Relaxed structures from a DFT study of the etch step (*O)3SiH + H2O(g) → (*O)3Si(OH) + H2(g) (H2O replacing H) on α-cristobalite SiO2(101) with 4.9 single silanols per nm²

They can include metastable forms, forms that only their symmetry keeps from distorting, and reference structures, such as a clean host or a free molecule. Many lattices were held, and may come from another functional. Learned potentials proposed many of the starting structures, and made any amorphous part.

A slab (16 H, 64 O and 32 Si atoms), relaxed in r2SCAN+rVV10 with the first 40 atoms held:
112
Lattice="12.8567 0 0 -2.0524 12.6918 0 0 0 25" pbc="T T F"
H 7.08 2.814 6
H 3.353 5.987 6
H -0.375 9.16 6
H 8.755 12.333 6
H 1.73 0.184 6.474
H 10.859 3.357 6.474
H 7.132 6.53 6.474
H 3.405 9.703 6.474
O 5.86 1.102 7.332
O 2.133 4.275 7.332
O 11.262 7.448 7.332
O 7.535 10.621 7.332
Si 6.589 2.542 7.355
Si 2.862 5.715 7.355
Si -0.866 8.888 7.355
Si 8.264 12.061 7.355
Si 2.254 0.295 7.843
O 9.267 0.518 7.774
Si 11.383 3.467 7.843
O 5.539 3.691 7.774
Si 7.656 6.64 7.843
O 1.812 6.864 7.774
Si 3.929 9.813 7.843
O 10.941 10.037 7.774
O 0 2.816 7.898
O 9.129 5.989 7.898
O 5.402 9.162 7.898
O 1.675 12.335 7.898
Si 5.232 0.017 8.345
O 2.383 1.84 8.29
Si 1.505 3.19 8.345
O 11.512 5.013 8.29
Si 10.634 6.363 8.345
O 7.785 8.186 8.29
Si 6.907 9.536 8.345
O 4.058 11.358 8.29
O 7.806 2.577 8.414
O 4.078 5.75 8.414
O 0.351 8.923 8.414
O 9.481 12.096 8.414
Si 9.106 1.72 8.854
O 10.408 2.675 8.866
Si 5.378 4.892 8.853
O 6.681 5.848 8.866
Si 1.651 8.065 8.854
O 2.954 9.021 8.866
Si 10.78 11.238 8.854
O -0.773 12.194 8.866
O 5.249 0.658 9.824
O 1.522 3.834 9.823
O 10.653 7.005 9.824
O 6.921 10.175 9.825
O 8.915 1.151 10.355
O 5.183 4.317 10.352
O 1.459 7.495 10.355
O 10.584 10.669 10.354
O 0.044 2.179 11.231
O 9.164 5.357 11.23
O 5.439 8.53 11.243
O 1.717 11.697 11.233
Si 4.561 0.42 11.259
Si 0.833 3.595 11.257
Si 9.962 6.768 11.257
Si 6.235 9.942 11.263
O 3.545 1.635 11.58
O -0.182 4.808 11.579
O 8.951 7.986 11.577
O 5.227 11.162 11.586
Si 9.369 1.372 11.895
Si 5.638 4.536 11.892
Si 1.911 7.712 11.897
Si 11.041 10.886 11.895
O 10.839 0.768 12.164
O 7.109 3.933 12.158
O 3.381 7.108 12.167
O -0.344 10.281 12.156
O 9.485 2.941 12.266
O 5.752 6.104 12.259
O 2.024 9.279 12.27
O -1.7 12.453 12.268
O 5.713 0.441 12.395
Si 12.389 1.147 12.382
O 1.988 3.616 12.391
Si 8.656 4.321 12.379
O 11.113 6.783 12.394
Si 4.93 7.487 12.386
O 7.391 9.96 12.396
Si 1.203 10.663 12.381
Si 3.311 2.748 12.736
Si -0.417 5.92 12.738
Si 8.717 9.095 12.738
Si 4.99 12.276 12.742
O 8.306 0.589 12.832
O 4.579 3.749 12.831
O 0.848 6.924 12.831
O 9.982 10.099 12.834
O -0.22 1.846 13.835
O 8.896 5.02 13.834
O 5.178 8.169 13.846
O 1.441 11.363 13.835
O 2.956 2.012 14.146
O -0.765 5.182 14.148
O 8.371 8.355 14.147
H 0.692 1.805 14.161
H 9.805 4.972 14.167
H 6.089 8.127 14.173
H 2.346 11.31 14.178
O 4.642 11.548 14.157
H 3.325 1.133 14.296
H -0.399 4.3 14.292
H 8.738 7.474 14.291
H 5.049 10.693 14.337

A slab (16 H, 64 O and 32 Si atoms), relaxed in r2SCAN+rVV10 with the first 40 atoms held:
112
Lattice="12.8567 0 0 -2.0524 12.6918 0 0 0 25" pbc="T T F"
H 7.08 2.814 6
H 3.353 5.987 6
H -0.375 9.16 6
H 8.755 12.333 6
H 1.73 0.184 6.474
H 10.859 3.357 6.474
H 7.132 6.53 6.474
H 3.405 9.703 6.474
O 5.86 1.102 7.332
O 2.133 4.275 7.332
O 11.262 7.448 7.332
O 7.535 10.621 7.332
Si 6.589 2.542 7.355
Si 2.862 5.715 7.355
Si -0.866 8.888 7.355
Si 8.264 12.061 7.355
Si 2.254 0.294 7.843
O 9.266 0.518 7.774
Si 11.383 3.467 7.843
O 5.539 3.691 7.774
Si 7.656 6.64 7.843
O 1.812 6.864 7.774
Si 3.929 9.813 7.843
O 10.942 10.037 7.774
O 0 2.816 7.898
O 9.129 5.989 7.898
O 5.402 9.162 7.898
O 1.675 12.335 7.898
Si 5.232 0.017 8.345
O 2.383 1.84 8.29
Si 1.505 3.19 8.345
O 11.512 5.013 8.29
Si 10.634 6.363 8.345
O 7.785 8.186 8.29
Si 6.907 9.536 8.345
O 4.058 11.358 8.29
O 7.806 2.577 8.414
O 4.078 5.75 8.414
O 0.351 8.923 8.414
O 9.48 12.096 8.414
Si 9.106 1.719 8.855
O 10.408 2.675 8.866
Si 5.379 4.892 8.854
O 6.68 5.849 8.866
Si 1.652 8.065 8.854
O 2.954 9.022 8.866
Si 10.781 11.238 8.854
O -0.774 12.195 8.866
O 5.248 0.662 9.823
O 1.519 3.834 9.823
O 10.649 7.008 9.823
O 6.922 10.18 9.823
O 8.915 1.144 10.353
O 5.188 4.317 10.353
O 1.461 7.491 10.353
O 10.591 10.662 10.352
O 0.031 2.199 11.244
O 9.161 5.371 11.239
O 5.433 8.546 11.242
O 1.706 11.719 11.24
Si 4.557 0.437 11.259
Si 0.83 3.61 11.26
Si 9.958 6.782 11.258
Si 6.232 9.956 11.259
O 3.55 1.659 11.577
O -0.177 4.833 11.578
O 8.949 8.003 11.575
O 5.226 11.178 11.577
Si 9.369 1.374 11.893
Si 5.643 4.548 11.892
Si 1.916 7.722 11.892
Si 11.045 10.892 11.892
O 10.837 0.768 12.168
O 9.487 2.945 12.248
O 7.111 3.942 12.167
O 5.759 6.118 12.247
O 3.384 7.115 12.167
O 2.033 9.292 12.246
O -0.343 10.288 12.168
O -1.696 12.463 12.246
O 5.711 0.456 12.394
Si 12.387 1.15 12.384
O 1.985 3.631 12.395
Si 8.661 4.325 12.383
O 11.112 6.804 12.393
Si 4.933 7.498 12.384
O 7.387 9.975 12.395
Si 1.207 10.672 12.383
Si 3.312 2.769 12.736
Si -0.417 5.944 12.736
Si 8.713 9.112 12.736
Si 4.986 12.288 12.737
O 8.304 0.599 12.835
O 4.578 3.771 12.834
O 0.85 6.946 12.834
O 9.981 10.113 12.833
O -0.22 1.824 13.847
O 8.912 5.005 13.843
O 5.183 8.175 13.846
O 1.459 11.35 13.844
O 2.958 2.035 14.147
O -0.774 5.213 14.147
O 8.359 8.377 14.146
O 4.631 11.553 14.147
H 0.694 1.788 14.168
H 9.825 4.964 14.166
H 6.096 8.135 14.168
H 2.372 11.309 14.165
H 3.366 1.18 14.326
H -0.354 4.366 14.338
H 8.767 7.521 14.324
H 5.042 10.699 14.327

A slab (16 H, 64 O and 32 Si atoms), relaxed in r2SCAN+rVV10 with the first 40 atoms held:
112
Lattice="12.8567 0 0 -2.0524 12.6918 0 0 0 25" pbc="T T F"
H 7.08 2.814 6
H 3.353 5.987 6
H -0.375 9.16 6
H 8.755 12.333 6
H 1.73 0.184 6.474
H 10.859 3.357 6.474
H 7.132 6.53 6.474
H 3.405 9.703 6.474
O 5.86 1.102 7.332
O 2.133 4.275 7.332
O 11.262 7.448 7.332
O 7.535 10.621 7.332
Si 6.589 2.542 7.355
Si 2.862 5.715 7.355
Si -0.866 8.888 7.355
Si 8.264 12.061 7.355
Si 2.254 0.295 7.843
O 9.267 0.518 7.774
Si 11.383 3.467 7.843
O 5.539 3.691 7.774
Si 7.656 6.64 7.843
O 1.812 6.864 7.774
Si 3.929 9.813 7.843
O 10.941 10.037 7.774
O 0 2.816 7.898
O 9.129 5.989 7.898
O 5.402 9.162 7.898
O 1.675 12.335 7.898
Si 5.232 0.017 8.345
O 2.383 1.84 8.29
Si 1.505 3.19 8.345
O 11.512 5.013 8.29
Si 10.634 6.363 8.345
O 7.785 8.186 8.29
Si 6.907 9.536 8.345
O 4.058 11.358 8.29
O 7.806 2.577 8.414
O 4.078 5.75 8.414
O 0.351 8.923 8.414
O 9.481 12.096 8.414
Si 9.105 1.719 8.854
O 10.408 2.675 8.865
Si 5.379 4.893 8.853
O 6.681 5.849 8.866
Si 1.651 8.065 8.853
O 2.954 9.021 8.866
Si 10.781 11.238 8.854
O -0.773 12.194 8.866
O 5.247 0.657 9.826
O 1.521 3.833 9.823
O 10.653 7.005 9.824
O 6.925 10.178 9.823
O 8.911 1.148 10.354
O 5.184 4.322 10.353
O 1.458 7.489 10.351
O 10.586 10.666 10.353
O 0.046 2.178 11.234
O 9.174 5.352 11.235
O 5.441 8.528 11.231
O 1.714 11.704 11.243
Si 4.563 0.423 11.264
Si 0.834 3.595 11.258
Si 9.965 6.767 11.259
Si 6.237 9.941 11.258
O 3.553 1.642 11.588
O -0.181 4.809 11.581
O 8.95 7.982 11.582
O 5.224 11.157 11.579
Si 9.369 1.365 11.894
Si 5.643 4.543 11.893
Si 1.915 7.709 11.891
Si 11.043 10.882 11.894
O 10.84 0.761 12.156
O 7.113 3.936 12.157
O 3.386 7.105 12.155
O -0.343 10.276 12.156
O 9.484 2.933 12.268
O 5.761 6.111 12.263
O 2.031 9.278 12.256
O -1.698 12.45 12.265
O 5.719 0.44 12.398
Si 12.389 1.142 12.381
O 1.989 3.619 12.391
Si 8.661 4.316 12.382
O 11.12 6.788 12.393
Si 4.933 7.491 12.379
O 7.39 9.958 12.393
Si 1.205 10.659 12.383
Si 3.315 2.759 12.74
Si -0.413 5.922 12.738
Si 8.715 9.095 12.739
Si 4.992 12.267 12.74
O 8.31 0.578 12.833
O 4.582 3.761 12.833
O 0.855 6.923 12.829
O 9.982 10.096 12.832
O -0.226 1.836 13.836
O 8.901 5.012 13.837
O 5.174 8.188 13.834
O 1.446 11.338 13.845
O -0.764 5.189 14.15
O 4.648 11.527 14.15
H 0.682 1.791 14.17
O 2.957 2.035 14.156
H 9.809 4.965 14.173
H 6.083 8.142 14.168
O 8.363 8.36 14.15
H 2.355 11.291 14.178
H 3.373 1.187 14.347
H -0.386 4.314 14.306
H 8.74 7.485 14.305
H 5.019 10.648 14.295
